Relaxed structures from a DFT study of these cases:
- the reaction O-H* + Mo(NtBu)2(NMe2)2 → O-Mo(NtBu)2(NMe2)* + HNMe2 (Mo(NtBu)2(NMe2)2 = bis(tert-butylimido)bis(dimethylamido)molybdenum) at a full inhibitor layer of (dimethylamino)trimethylsilane (bound by SiMe3(NMe2) + H* → SiC3H9* + C2H7N; 2.8 per nm²), less one molecule per cell, on amorphous SiO2 with 4.1 OH per nm²
- bis(tert-butylimido)bis(dimethylamido)molybdenum adsorbed on a full inhibitor layer of (dimethylamino)trimethylsilane (bound by SiMe3(NMe2) + H* → SiC3H9* + C2H7N; 2.8 per nm²), less one molecule per cell, on amorphous SiO2 with 4.1 OH per nm²
- the reaction O-[C3H9Si]* + Mo(NtBu)2(NMe2)2 → O-Mo(NtBu)2(NMe2)* + [C3H9Si]NMe2 (Mo(NtBu)2(NMe2)2 = bis(tert-butylimido)bis(dimethylamido)molybdenum) at a full inhibitor layer of (dimethylamino)trimethylsilane (bound by SiMe3(NMe2) + H* → SiC3H9* + C2H7N; 2.8 per nm²), less one molecule per cell, on amorphous SiO2 with 4.1 OH per nm²
- the reaction O-[C3H9Si]* + Mo(NtBu)2(NMe2)2 → O-Mo(NtBu)2(NMe2)* + [C3H9Si]NMe2 (Mo(NtBu)2(NMe2)2 = bis(tert-butylimido)bis(dimethylamido)molybdenum) at a full inhibitor layer of (dimethylamino)trimethylsilane (bound by SiMe3(NMe2) + H* → SiC3H9* + C2H7N; 2.8 per nm²) on amorphous SiO2 with 4.1 OH per nm²
- the reaction O-H* + Mo(NtBu)2(NMe2)2 → O-Mo(NtBu)2(NMe2)* + HNMe2 (Mo(NtBu)2(NMe2)2 = bis(tert-butylimido)bis(dimethylamido)molybdenum) at a full inhibitor layer of (dimethylamino)trimethylsilane (bound by SiMe3(NMe2) + H* → SiC3H9* + C2H7N; 2.8 per nm²) on amorphous SiO2 with 4.1 OH per nm²
- bis(tert-butylimido)bis(dimethylamido)molybdenum adsorbed on a full inhibitor layer of (dimethylamino)trimethylsilane (bound by SiMe3(NMe2) + H* → SiC3H9* + C2H7N; 2.8 per nm²) on amorphous SiO2 with 4.1 OH per nm²

They can include metastable forms and reference structures, such as a clean host or a free molecule. Learned potentials proposed many of the starting structures, and made any amorphous part.

A slab (C21H66MoN4O60Si32), relaxed in r2SCAN+rVV10 with the first 34 atoms held:
184
Lattice="12.0481 0 0 -0.1842 12.0409 0 0 0 32.5" pbc="T T F"
H 6.495 8.504 6
H 1.397 2.37 6.221
H 5.891 4.253 6.189
H 11.44 11.547 6.236
O 0.269 11.591 6.618
O 0.771 2.226 6.933
O 8.161 3.645 7.092
H 10.633 4.226 7.212
Si 6.606 3.958 7.436
Si 6.571 8.685 7.449
Si 0.771 0.764 7.654
O 7.192 10.182 7.744
H 2.94 4.14 7.884
Si 9.444 3.98 8.027
O 5.941 2.668 8.148
O 7.549 7.546 8.092
O 5.076 8.57 8.086
O 2.237 0.405 8.21
O 6.488 5.182 8.481
O 9.145 0.083 8.704
O 11.695 0.874 8.784
O 9.067 5.368 8.81
O 3.884 10.753 8.875
O 9.703 2.679 8.951
Si 7.654 6.183 8.968
Si 7.948 10.878 9.001
Si 3.326 0.06 9.347
Si 10.2 1.178 9.301
Si 4.285 9.267 9.312
O 8.806 9.659 9.647
O 2.968 8.441 9.835
O 6.863 11.426 10.101
O 5.329 9.28 10.562
O 2.308 11.819 10.685
Si 3.017 4.302 9.327
O 3.05 5.899 9.448
O 4.472 1.16 9.661
Si 5.358 2.514 9.658
O 4.376 3.739 9.991
O 1.799 3.622 10.153
O 7.281 6.455 10.513
Si 2.866 7.018 10.566
O 6.54 2.637 10.767
O 10.333 1.095 10.907
Si 9.211 9.473 11.21
O 1.42 6.774 11.252
O 11.736 3.269 11.546
O 10.695 10.002 11.492
O 4.141 7.038 11.584
Si 1.302 3.324 11.669
O 9.001 7.955 11.702
Si 7.115 11.471 11.721
O 9.041 3.181 11.752
Si 10.451 2.368 11.916
Si 7.659 7.08 11.94
Si 4.967 8.41 11.92
Si 7.601 2.458 11.973
Si 1.995 0.294 12.13
O 7.899 0.875 12.072
O 8.206 10.365 12.091
O 1.972 1.929 12.202
O 0.307 11.836 12.358
O 6.408 7.976 12.53
O 1.697 4.582 12.648
Si 1.172 6.131 12.725
Si 11.387 10.634 12.811
O 5.921 11.208 12.79
O 3.981 9.257 12.875
O 7.948 5.948 13.046
O 11.699 6.167 13.281
O 2.732 11.619 13.263
O 10.701 1.87 13.422
O 0.207 9.398 13.39
O 7.08 2.863 13.455
O 1.936 7.207 13.691
O 10.309 11.303 13.837
Si 3.348 10.282 13.961
Si 1.128 8.476 14.355
Si 5.934 11.314 14.437
Si 10.226 0.748 14.486
Si 8.306 6.186 14.619
H 4.371 3.434 14.668
O 9.673 7.06 14.683
O 6.097 0.84 14.822
O 8.68 1.126 14.82
Si 7.278 1.934 14.789
H 5.257 4.961 14.782
Si 11.2 6.552 14.805
H 6.631 7.629 14.818
H 1.892 1.734 14.933
O 2.268 9.491 14.888
O 4.522 10.728 14.959
H 0.905 3.178 15.235
O 7.131 10.524 15.156
O 7.079 6.959 15.345
C 4.682 4.228 15.353
O 8.677 4.831 15.408
O 0.091 7.765 15.381
C 1.428 2.345 15.712
H 8.023 4.168 15.719
H 3.778 4.721 15.712
O 11.048 0.841 15.846
H 10.477 4.798 15.846
O 11.323 5.274 15.784
O 7.077 2.89 16.081
H 2.233 2.767 16.316
H 10.027 10.205 16.3
H 2.088 5.481 16.389
H 9.314 8.595 16.382
H 1.331 11.244 16.635
Si 0.276 1.346 16.773
Si 5.668 3.548 16.773
H 4.022 6.878 16.77
C 9.289 9.591 16.82
Si 7.597 10.342 16.764
H 4.382 1.428 17.026
H 6.288 8.275 17.192
H 8.631 0.591 17.32
H 0.959 6.456 17.331
C 1.719 5.673 17.405
C 0.933 11.868 17.44
H 6.751 5.677 17.458
H 2.921 8.047 17.52
H 5.33 9.725 17.529
H 6.882 0.487 17.56
C 6.326 9.281 17.61
C 4.727 2.229 17.684
C 3.561 7.173 17.725
C 7.637 11.982 17.652
H 11.098 3.256 17.762
H 1.232 4.764 17.755
H 9.603 9.509 17.865
C 6.274 4.835 17.961
H 0.242 11.256 18.025
H 1.954 0.1 18.088
C 11.612 2.373 18.152
H 3.854 2.697 18.153
N 2.799 6.076 18.288
H 4.354 7.477 18.402
H 5.323 1.788 18.486
H 5.424 5.22 18.529
H 10.897 1.796 18.744
H 6.986 4.4 18.668
H 10.933 5.833 18.689
H 6.565 9.192 18.673
H 7.79 11.776 18.716
H 0.349 2.726 18.827
H 11.417 7.477 19.12
C 10.886 6.59 19.473
H 9.838 6.853 19.644
H 3.735 9.459 19.955
Mo 2.574 5.725 20.218
H 2.865 1.935 20.445
H 10.826 4.038 20.473
N 0.842 5.717 20.495
H 5.165 3.003 20.602
H 1.468 2.963 20.834
N 3.301 3.974 20.785
C 11.524 6.07 20.769
H 2.17 9.343 20.774
H 5.767 8.309 20.941
C 3.247 9.423 20.931
H 5.25 4.724 21.008
N 3.465 7.016 21.004
C 2.519 2.786 21.052
C 4.686 3.808 21.177
C 10.787 4.81 21.243
H 9.74 5.039 21.454
H -0.045 8.04 21.523
H 3.457 10.356 21.461
C 3.756 8.22 21.736
C 11.466 7.149 21.852
C 5.275 8.318 21.915
H 2.606 2.487 22.108
H 10.43 7.424 22.066
H 4.765 3.545 22.243
H 11.249 4.42 22.151
H 5.542 9.241 22.435
H 5.644 7.47 22.494
H 11.928 6.786 22.772
H 1.987 8.099 22.977
C 3.068 8.168 23.103
H 3.407 7.294 23.662
H 3.3 9.065 23.68

A slab (C21H66MoN4O60Si32), relaxed in r2SCAN+rVV10 with the first 34 atoms held:
184
Lattice="12.0481 0 0 -0.1842 12.0409 0 0 0 32.5" pbc="T T F"
H 6.495 8.504 6
H 1.397 2.37 6.221
H 5.891 4.253 6.189
H 11.44 11.547 6.236
O 0.269 11.591 6.618
O 0.771 2.226 6.933
O 8.161 3.645 7.092
H 10.633 4.226 7.212
Si 6.606 3.958 7.436
Si 6.571 8.685 7.449
Si 0.771 0.764 7.654
O 7.192 10.182 7.744
H 2.94 4.14 7.884
Si 9.444 3.98 8.027
O 5.941 2.668 8.148
O 7.549 7.546 8.092
O 5.076 8.57 8.086
O 2.237 0.405 8.21
O 6.488 5.182 8.481
O 9.145 0.083 8.704
O 11.695 0.874 8.784
O 9.067 5.368 8.81
O 3.884 10.753 8.875
O 9.703 2.679 8.951
Si 7.654 6.183 8.968
Si 7.948 10.878 9.001
Si 3.326 0.06 9.347
Si 10.2 1.178 9.301
Si 4.285 9.267 9.312
O 8.806 9.659 9.647
O 2.968 8.441 9.835
O 6.863 11.426 10.101
O 5.329 9.28 10.562
O 2.308 11.819 10.685
Si 3.015 4.302 9.328
O 3.045 5.898 9.451
O 4.472 1.16 9.661
Si 5.358 2.515 9.658
O 4.375 3.74 9.992
O 1.798 3.619 10.153
O 7.28 6.455 10.513
Si 2.864 7.019 10.568
O 6.542 2.638 10.765
O 10.333 1.094 10.907
Si 9.213 9.473 11.21
O 1.419 6.778 11.259
O 11.736 3.269 11.549
O 10.697 10.001 11.491
O 4.141 7.038 11.585
Si 1.303 3.324 11.67
O 9.002 7.955 11.702
Si 7.116 11.47 11.721
O 9.043 3.181 11.75
Si 10.452 2.367 11.917
Si 7.659 7.081 11.941
Si 4.967 8.41 11.92
Si 7.601 2.459 11.971
Si 1.996 0.294 12.131
O 7.897 0.875 12.072
O 8.209 10.366 12.091
O 1.973 1.93 12.204
O 0.307 11.837 12.358
O 6.408 7.977 12.531
O 1.699 4.583 12.648
Si 1.174 6.132 12.731
Si 11.39 10.633 12.81
O 5.922 11.203 12.789
O 3.979 9.256 12.876
O 7.949 5.948 13.046
O 11.703 6.163 13.293
O 2.734 11.619 13.263
O 10.701 1.868 13.422
O 0.213 9.398 13.387
O 7.082 2.865 13.453
O 1.937 7.207 13.701
O 10.309 11.299 13.837
Si 3.348 10.283 13.962
Si 1.13 8.479 14.359
Si 5.936 11.312 14.435
Si 10.228 0.744 14.486
Si 8.307 6.184 14.619
H 4.348 3.471 14.679
O 9.672 7.062 14.685
O 6.098 0.839 14.814
O 8.682 1.124 14.822
Si 7.28 1.933 14.784
H 5.253 4.986 14.804
Si 11.2 6.559 14.814
H 6.627 7.623 14.824
O 2.268 9.495 14.893
H 1.867 1.791 14.966
O 4.524 10.726 14.958
H 0.851 3.224 15.216
O 7.132 10.524 15.157
O 7.079 6.952 15.348
C 4.677 4.252 15.371
O 8.68 4.829 15.407
O 0.091 7.774 15.385
C 1.383 2.414 15.722
H 8.023 4.166 15.716
O 11.056 0.831 15.843
H 3.782 4.749 15.75
O 11.322 5.291 15.806
H 10.477 4.811 15.864
O 7.075 2.888 16.075
H 2.172 2.868 16.324
H 9.331 8.634 16.331
H 2.032 5.564 16.418
H 10.027 10.253 16.361
H 1.363 11.354 16.748
Si 0.236 1.415 16.789
Si 5.663 3.534 16.773
H 4.035 6.862 16.817
C 9.285 9.602 16.826
Si 7.588 10.34 16.768
H 4.343 1.433 16.943
H 6.297 8.26 17.193
H 8.608 0.588 17.342
H 0.967 6.533 17.439
H 6.854 0.482 17.541
H 6.763 5.639 17.493
C 1.697 5.716 17.453
H 5.317 9.701 17.505
C 0.927 11.989 17.524
C 4.703 2.198 17.635
H 2.987 8.024 17.647
C 6.317 9.27 17.603
H 10.922 3.278 17.696
C 7.608 11.979 17.658
H 1.182 4.811 17.768
C 3.604 7.122 17.795
H 9.576 9.461 17.872
C 6.286 4.79 17.985
C 11.496 2.451 18.12
H 3.841 2.666 18.123
H 0.245 11.372 18.114
H 1.925 0.27 18.18
N 2.817 6.025 18.323
H 5.288 1.71 18.418
H 4.42 7.371 18.469
H 5.447 5.169 18.573
H 10.819 1.848 18.731
H 7.004 4.335 18.673
H 6.543 9.193 18.67
H 7.733 11.777 18.727
H 0.199 2.887 18.785
H 10.921 5.789 18.968
H 11.488 7.394 19.448
C 10.959 6.503 19.793
H 9.937 6.783 20.062
H 3.792 9.283 20.129
Mo 2.685 5.551 20.236
H 3.029 1.734 20.29
H 5.297 2.795 20.529
H 1.604 2.742 20.618
H 10.898 3.901 20.647
N 0.967 5.528 20.594
N 3.431 3.769 20.682
H 5.921 8.064 20.809
C 2.644 2.572 20.891
H 5.373 4.504 20.989
C 11.684 5.891 21
C 4.802 3.585 21.112
N 3.623 6.784 21.054
H 2.338 9.137 21.127
C 3.428 9.194 21.154
C 10.954 4.624 21.462
H 3.72 10.09 21.707
H 9.938 4.867 21.783
H 0.237 7.799 21.827
C 4.007 7.939 21.819
C 5.54 8.017 21.831
H 2.675 2.256 21.945
C 11.745 6.905 22.145
H 4.846 3.288 22.17
H 11.483 4.167 22.299
H 5.964 7.136 22.316
H 5.872 8.907 22.37
H 10.738 7.195 22.455
H 0.217 6.474 23.002
H 2.387 7.76 23.244
C 3.476 7.803 23.249
H 3.856 6.889 23.707
H 3.792 8.656 23.855

A slab (C9H36O60Si32), relaxed in r2SCAN+rVV10 with the first 34 atoms held:
137
Lattice="12.0481 0 0 -0.1842 12.0409 0 0 0 27.5" pbc="T T F"
H 6.495 8.504 6
H 1.397 2.37 6.221
H 5.891 4.253 6.189
H 11.44 11.547 6.235
O 0.269 11.591 6.618
O 0.771 2.226 6.933
O 8.161 3.645 7.092
H 10.633 4.226 7.212
Si 6.606 3.958 7.436
Si 6.571 8.685 7.449
Si 0.771 0.764 7.654
O 7.192 10.182 7.743
H 2.94 4.14 7.884
Si 9.444 3.98 8.027
O 5.941 2.668 8.148
O 7.549 7.546 8.092
O 5.076 8.57 8.086
O 2.237 0.405 8.21
O 6.488 5.182 8.481
O 9.145 0.083 8.704
O 11.695 0.874 8.784
O 9.067 5.368 8.81
O 3.884 10.753 8.875
O 9.703 2.679 8.951
Si 7.654 6.183 8.968
Si 7.948 10.878 9
Si 3.326 0.06 9.347
Si 10.2 1.178 9.301
Si 4.285 9.267 9.312
O 8.806 9.659 9.647
O 2.968 8.441 9.835
O 6.863 11.426 10.101
O 5.329 9.28 10.562
O 2.308 11.819 10.685
Si 3.014 4.302 9.327
O 3.042 5.898 9.452
O 4.471 1.16 9.661
Si 5.356 2.515 9.656
O 4.374 3.74 9.991
O 1.796 3.616 10.149
O 7.289 6.453 10.515
Si 2.86 7.019 10.569
O 6.542 2.637 10.758
O 10.337 1.099 10.907
Si 9.212 9.479 11.212
O 1.414 6.774 11.259
O 10.693 10.013 11.502
O 11.738 3.276 11.556
O 4.138 7.038 11.584
O 9.042 3.186 11.746
Si 1.306 3.326 11.669
O 9.007 7.961 11.704
Si 7.114 11.476 11.719
Si 10.451 2.374 11.916
Si 7.671 7.078 11.943
Si 4.971 8.406 11.919
Si 7.601 2.463 11.965
Si 1.994 0.294 12.13
O 7.899 0.88 12.072
O 8.203 10.368 12.091
O 1.971 1.929 12.201
O 0.31 11.832 12.373
O 6.41 7.963 12.531
O 1.717 4.582 12.642
Si 1.185 6.129 12.736
Si 11.379 10.64 12.828
O 5.916 11.215 12.782
O 3.991 9.257 12.878
O 7.985 5.951 13.046
O 11.727 6.134 13.334
O 2.741 11.623 13.256
O 10.69 1.878 13.424
O 7.069 2.877 13.439
O 0.182 9.396 13.419
O 1.945 7.224 13.684
O 10.298 11.316 13.847
Si 3.352 10.287 13.955
Si 1.133 8.482 14.363
Si 5.928 11.324 14.427
Si 10.209 0.762 14.493
Si 8.351 6.161 14.621
H 4.249 3.529 14.668
O 9.714 7.037 14.717
O 6.085 0.852 14.805
O 8.664 1.152 14.828
Si 7.258 1.952 14.776
H 5.197 5.017 14.79
H 6.634 7.554 14.819
H 1.89 1.804 14.938
Si 11.244 6.54 14.859
O 2.27 9.505 14.883
O 4.519 10.74 14.956
O 7.122 10.534 15.146
H 0.806 3.188 15.172
C 4.609 4.294 15.361
O 8.723 4.792 15.388
O 7.116 6.914 15.354
O 0.135 7.759 15.415
C 1.371 2.408 15.687
H 8.045 4.162 15.712
H 3.733 4.818 15.753
O 11.024 0.861 15.856
H 10.567 4.779 15.926
O 11.388 5.293 15.875
O 7.027 2.918 16.057
H 2.133 2.906 16.288
H 9.273 8.603 16.356
H 9.966 10.223 16.362
H 1.335 11.291 16.559
Si 5.612 3.556 16.743
Si 0.263 1.375 16.763
C 9.226 9.576 16.84
Si 7.532 10.317 16.766
H 4.403 1.392 16.932
H 6.174 8.257 17.108
H 8.555 0.556 17.35
C 0.959 11.901 17.384
H 6.799 0.463 17.532
H 6.735 5.641 17.472
H 5.247 9.716 17.491
C 4.677 2.202 17.611
C 6.232 9.247 17.56
C 7.547 11.953 17.661
H 11.129 3.277 17.826
H 9.522 9.451 17.886
H 2 0.132 18.007
H 3.755 2.615 18.029
C 6.199 4.826 17.961
H 0.295 11.274 17.983
C 11.617 2.365 18.177
H 5.25 1.784 18.441
H 5.348 5.263 18.489
H 6.462 9.114 18.621
H 10.884 1.781 18.739
H 6.858 4.374 18.706
H 7.662 11.758 18.732
H 0.359 2.665 18.871

A slab (C21H66MoN4O60Si32), relaxed in r2SCAN+rVV10 with the first 34 atoms held:
184
Lattice="12.0481 0 0 -0.1842 12.0409 0 0 0 32.5" pbc="T T F"
H 6.495 8.504 6
H 1.397 2.37 6.221
H 5.891 4.253 6.189
H 11.44 11.547 6.236
O 0.269 11.591 6.618
O 0.771 2.226 6.933
O 8.161 3.645 7.092
H 10.633 4.226 7.212
Si 6.606 3.958 7.436
Si 6.571 8.685 7.449
Si 0.771 0.764 7.654
O 7.192 10.182 7.744
H 2.94 4.14 7.884
Si 9.444 3.98 8.027
O 5.941 2.668 8.148
O 7.549 7.546 8.092
O 5.076 8.57 8.086
O 2.237 0.405 8.21
O 6.488 5.182 8.481
O 9.145 0.083 8.704
O 11.695 0.874 8.784
O 9.067 5.368 8.81
O 3.884 10.753 8.875
O 9.703 2.679 8.951
Si 7.654 6.183 8.968
Si 7.948 10.878 9.001
Si 3.326 0.06 9.347
Si 10.2 1.178 9.301
Si 4.285 9.267 9.312
O 8.806 9.659 9.647
O 2.968 8.441 9.835
O 6.863 11.426 10.101
O 5.329 9.28 10.562
O 2.308 11.819 10.685
Si 3.004 4.317 9.335
O 2.966 5.906 9.515
O 4.463 1.172 9.663
Si 5.353 2.524 9.659
O 4.378 3.761 9.981
O 1.798 3.608 10.156
O 7.333 6.464 10.523
Si 2.821 7.044 10.627
O 6.534 2.637 10.777
O 10.361 1.1 10.903
Si 9.22 9.492 11.206
O 1.398 6.802 11.393
O 10.703 10.058 11.42
O 11.756 3.307 11.584
O 4.121 7.056 11.615
O 9.06 3.191 11.71
Si 1.332 3.351 11.686
O 9.047 7.982 11.728
Si 7.127 11.489 11.708
Si 10.47 2.381 11.89
Si 4.996 8.405 11.93
Si 7.62 2.468 11.964
Si 7.714 7.082 11.964
Si 2.02 0.333 12.123
O 7.934 0.886 12.07
O 8.205 10.374 12.086
O 2.009 1.964 12.219
O 0.319 11.911 12.345
O 6.434 7.944 12.518
O 1.764 4.591 12.673
Si 11.409 10.681 12.733
O 5.894 11.259 12.729
Si 1.216 6.124 12.882
O 4.025 9.28 12.889
O 8.088 5.935 13.019
O 0.278 9.452 13.249
O 2.781 11.677 13.238
O 10.699 1.9 13.407
O 7.138 2.883 13.455
O 11.849 5.977 13.682
O 10.294 11.314 13.743
O 1.951 7.278 13.786
Si 3.391 10.34 13.935
H 10.231 3.99 14.147
Si 1.132 8.599 14.328
Si 10.26 0.736 14.449
Si 5.964 11.344 14.372
H 4.389 3.038 14.458
Si 8.695 5.646 14.494
O 9.426 4.195 14.63
O 6.196 0.855 14.777
Si 7.359 1.977 14.802
H 4.923 4.685 14.808
O 8.754 1.153 14.904
O 9.746 6.827 14.884
O 2.27 9.614 14.857
O 4.554 10.797 14.945
O 7.174 10.505 14.988
C 4.455 3.798 15.241
Si 11.341 6.605 15.153
O 0.036 8.053 15.372
H 1.657 2.437 15.538
H 3.434 4.054 15.528
H 9.686 9.164 15.512
O 7.5 5.587 15.58
O 11.21 0.728 15.721
H 7.346 4.672 15.872
O 7.01 2.882 16.107
H 0.383 3.544 16.094
H 2.902 6.471 16.076
C 1.037 2.721 16.394
H 6.743 7.697 16.356
C 9.443 9.678 16.44
O 11.628 5.736 16.453
Si 7.627 10.029 16.52
H 10.021 10.604 16.466
H 4.616 0.807 16.748
Si 5.438 3.163 16.686
H 1.746 11.671 16.696
H 5.514 8.85 16.898
Si 0.074 1.253 16.982
C 6.568 8.571 16.986
H 2.765 8.778 17.021
C 2.78 6.223 17.14
H 1.691 3.106 17.178
H 2.489 5.175 17.207
H 9.153 6.946 17.332
H 9.788 9.056 17.267
H 7.956 0.304 17.436
C 4.661 1.65 17.437
C 0.999 11.881 17.465
H 3.764 6.347 17.613
H 0.404 10.972 17.595
H 3.634 1.899 17.717
H 9.98 4.789 17.732
H 5.953 5.402 17.657
C 7.297 11.407 17.735
N 1.799 7.068 17.776
C 2.287 8.416 17.938
H 6.227 11.586 17.856
H 10.162 2.341 18.008
C 5.688 4.415 18.041
H 6.744 8.277 18.026
H 7.945 6.021 18.229
H 1.471 9.089 18.18
H 5.18 1.339 18.345
C 8.948 6.449 18.276
H 1.716 0.033 18.401
C 10.922 1.635 18.354
Mo 0.107 6.286 18.399
N 9.962 5.418 18.532
H 4.787 4.522 18.647
H 10.403 0.724 18.666
H 6.487 4.073 18.705
H 3.041 8.466 18.741
H 7.698 11.131 18.715
H 8.992 7.18 19.082
H 10.774 10.19 19.131
H 11.414 2.063 19.229
H 2.95 3.488 19.206
N 0.727 4.964 19.387
N 11.656 7.663 19.367
H 1.596 2.432 19.628
H 8.618 4.228 19.67
C 9.622 4.662 19.741
H 9.429 9.219 19.738
H 10.351 3.876 19.895
C 2.27 3.202 20.008
C 10.393 9.658 20.003
H 1.022 9.916 20.083
H 3.086 5.846 20.166
C 11.389 8.58 20.449
C 1.481 4.424 20.491
H 9.652 5.334 20.598
H 2.859 2.774 20.824
H 10.23 10.38 20.807
C 0.651 9.263 20.872
C 2.459 5.496 20.989
H 1.418 8.521 21.095
H 11.948 3.186 21.33
H 1.906 6.352 21.38
H 9.871 7.338 21.384
C 0.551 4.006 21.636
C 10.818 7.812 21.645
H 3.099 5.098 21.78
H 0.474 9.869 21.764
H -0.073 4.844 21.948
H 11.518 7.039 21.967
H 1.139 3.67 22.494
H 10.639 8.493 22.48

A slab (C19H59MoN3O60Si32), relaxed in r2SCAN+rVV10 with the first 34 atoms held:
174
Lattice="12.0481 0 0 -0.1842 12.0409 0 0 0 32.5" pbc="T T F"
H 6.495 8.504 6
H 1.397 2.37 6.221
H 5.891 4.253 6.189
H 11.44 11.547 6.236
O 0.269 11.591 6.618
O 0.771 2.226 6.933
O 8.161 3.645 7.092
H 10.633 4.226 7.212
Si 6.606 3.958 7.436
Si 6.571 8.685 7.449
Si 0.771 0.764 7.654
O 7.192 10.182 7.744
H 2.94 4.14 7.884
Si 9.444 3.98 8.027
O 5.941 2.668 8.148
O 7.549 7.546 8.092
O 5.076 8.57 8.086
O 2.237 0.405 8.21
O 6.488 5.182 8.481
O 9.145 0.083 8.704
O 11.695 0.874 8.784
O 9.067 5.368 8.81
O 3.884 10.753 8.875
O 9.703 2.679 8.951
Si 7.654 6.183 8.968
Si 7.948 10.878 9.001
Si 3.326 0.06 9.347
Si 10.2 1.178 9.301
Si 4.285 9.267 9.312
O 8.806 9.659 9.647
O 2.968 8.441 9.835
O 6.863 11.426 10.101
O 5.329 9.28 10.562
O 2.308 11.819 10.685
Si 3.008 4.309 9.331
O 2.993 5.901 9.489
O 4.465 1.168 9.661
Si 5.354 2.52 9.655
O 4.376 3.752 9.986
O 1.797 3.604 10.149
O 7.34 6.458 10.527
Si 2.839 7.034 10.603
O 6.549 2.636 10.75
O 10.353 1.097 10.906
Si 9.206 9.495 11.213
O 1.405 6.79 11.341
O 10.687 10.056 11.455
O 11.761 3.283 11.585
O 4.128 7.048 11.602
O 9.058 3.191 11.728
Si 1.335 3.333 11.679
O 9.04 7.984 11.735
Si 7.113 11.498 11.709
Si 10.466 2.373 11.9
Si 4.995 8.4 11.928
Si 7.609 2.473 11.958
Si 7.712 7.077 11.971
Si 2.008 0.316 12.125
O 7.929 0.892 12.068
O 8.181 10.372 12.089
O 2.013 1.948 12.214
O 0.301 11.908 12.341
O 6.431 7.939 12.519
O 1.771 4.582 12.652
O 5.863 11.294 12.715
Si 1.214 6.114 12.82
Si 11.387 10.693 12.764
O 4.022 9.263 12.895
O 8.088 5.944 13.04
O 2.742 11.631 13.245
O 0.248 9.47 13.316
O 10.679 1.913 13.432
O 7.065 2.905 13.419
O 11.805 5.99 13.537
O 1.93 7.255 13.751
O 10.273 11.344 13.762
Si 3.374 10.31 13.949
H 10.035 3.833 14.128
Si 1.12 8.564 14.336
Si 5.925 11.393 14.358
Si 10.191 0.756 14.471
Si 8.647 5.617 14.527
H 4.1 3.162 14.707
O 9.289 4.128 14.657
O 6.116 0.904 14.767
Si 7.282 2.027 14.787
O 8.673 1.191 14.858
O 9.773 6.713 14.943
O 2.277 9.552 14.884
O 4.537 10.8 14.941
H 4.808 4.762 14.969
O 7.163 10.585 14.957
Si 11.371 6.506 15.056
H 9.556 9.155 15.233
O 0.036 7.955 15.365
H 0.82 3.125 15.529
C 4.332 3.913 15.467
O 7.443 5.656 15.601
O 11.064 0.74 15.803
H 3.379 4.253 15.883
H 1.854 1.776 16.025
H 7.287 4.764 15.951
O 6.95 2.937 16.087
O 11.848 5.514 16.229
H 6.525 7.816 16.346
C 9.402 9.501 16.254
C 1.112 2.499 16.376
H 10.095 10.328 16.429
Si 7.642 10.045 16.458
H 4.761 0.84 16.846
Si 5.439 3.225 16.793
H 5.424 9.116 16.838
H 9.976 3.407 16.888
H 9.685 8.679 16.912
H 3.484 7.643 16.974
C 6.435 8.718 16.956
Si 11.674 1.623 17.063
H 1.581 3.155 17.111
H 8.311 0.265 17.357
H 1.916 9.485 17.387
C 4.742 1.674 17.548
C 10.353 2.772 17.692
H 6.108 5.443 17.715
C 7.536 11.447 17.684
H 3.701 1.847 17.823
H 3.193 6.083 17.757
H 6.507 11.777 17.835
C 3.059 7.16 17.862
H 8.475 7.062 17.951
N 1.652 7.494 17.99
H 6.561 8.432 18.002
H 0.73 11.773 18.009
H 9.51 2.213 18.109
C 5.792 4.482 18.124
Mo 0.294 6.119 18.059
C 1.433 8.915 18.19
H 0.37 9.142 18.185
C 0.078 0.348 18.35
H 5.282 1.388 18.454
H 10.75 3.425 18.473
H 11.089 11.727 18.527
H 4.907 4.661 18.739
H 3.63 7.502 18.736
H 7.925 11.124 18.655
H 6.582 4.119 18.787
H 8.702 5.511 18.753
N 10.965 6.887 18.801
C 8.595 6.584 18.922
H 9.638 9.175 18.98
N 0.976 4.854 19.07
H 1.869 9.244 19.144
H 0.356 0.79 19.309
H 1.978 2.343 19.286
H 3.262 3.556 19.286
H 7.692 6.753 19.515
C 9.828 7.115 19.658
C 2.458 3.122 19.878
C 9.719 8.623 19.916
C 1.449 4.202 20.273
H 11.785 2.874 20.421
H 8.835 8.832 20.524
H 10.601 8.981 20.452
H 2.984 5.699 20.602
H 2.893 2.659 20.768
H 9.996 5.3 20.811
C 9.987 6.375 20.985
C 0.303 3.556 21.056
C 2.143 5.259 21.141
H 11.675 4.314 21.445
H 1.442 6.056 21.395
H 10.917 6.662 21.479
H 9.151 6.61 21.648
H 0.704 2.988 21.899
H 2.517 4.809 22.064
